Relaxed crystal structures

Nb5Rh (Cmmm), relaxed in r2SCAN:
{"group": "Cmmm", "cell": {"a": 4.622, "b": 13.671, "c": 3.264}, "sites": [["Nb", "2a", 0, 0, 0], ["Nb", "4i", 0, 0.3356, 0], ["Nb", "4j", 0, 0.1641, 0.5], ["Rh", "2c", 0.5, 0, 0.5]]}

Nb5Rh (C2/m), relaxed in r2SCAN:
{"group": "C2/m", "cell": {"a": 9.801, "b": 4.573, "c": 5.653, "beta": 125.42}, "sites": [["Rh", "2a", 0, 0, 0], ["Nb", "2c", 0, 0, 0.5], ["Nb", "4i", 0.3355, 0, 0.0021], ["Nb", "4i", 0.3316, 0, 0.4956]]}

Nb5Rh (Cmmm), relaxed in PBEsol:
{"group": "Cmmm", "cell": {"a": 4.575, "b": 13.556, "c": 3.243}, "sites": [["Nb", "2a", 0, 0, 0], ["Nb", "4i", 0, 0.3353, 0], ["Nb", "4j", 0, 0.1638, 0.5], ["Rh", "2c", 0.5, 0, 0.5]]}
